Relaxed crystal structures

Sc2N (R-3m), relaxed in r2SCAN:
{"group": "R-3m", "cell": {"a": 3.22, "c": 16.001}, "sites": [["Sc", "6c", 0, 0, 0.2572], ["N", "3a", 0, 0, 0]]}

Ta2C (P-3m1), relaxed in r2SCAN:
{"group": "P-3m1", "cell": {"a": 3.11, "c": 4.943}, "sites": [["Ta", "2d", "1/3", "2/3", 0.2534], ["C", "1a", 0, 0, 0]]}

Sc (P63/mmc), no spin, relaxed in r2SCAN:
{"group": "P6_3/mmc", "cell": {"a": 3.33, "c": 5.188}, "sites": [["Sc", "2c", "1/3", "2/3", 0.25]]}

Ta (Im-3m), no spin, relaxed in r2SCAN:
{"group": "Im-3m", "cell": {"a": 3.305}, "sites": [["Ta", "2a", 0, 0, 0]]}

Sc2N (P-3m1), relaxed in r2SCAN:
{"group": "P-3m1", "cell": {"a": 3.221, "c": 5.382}, "sites": [["Sc", "2d", "1/3", "2/3", 0.2269], ["N", "1a", 0, 0, 0]]}
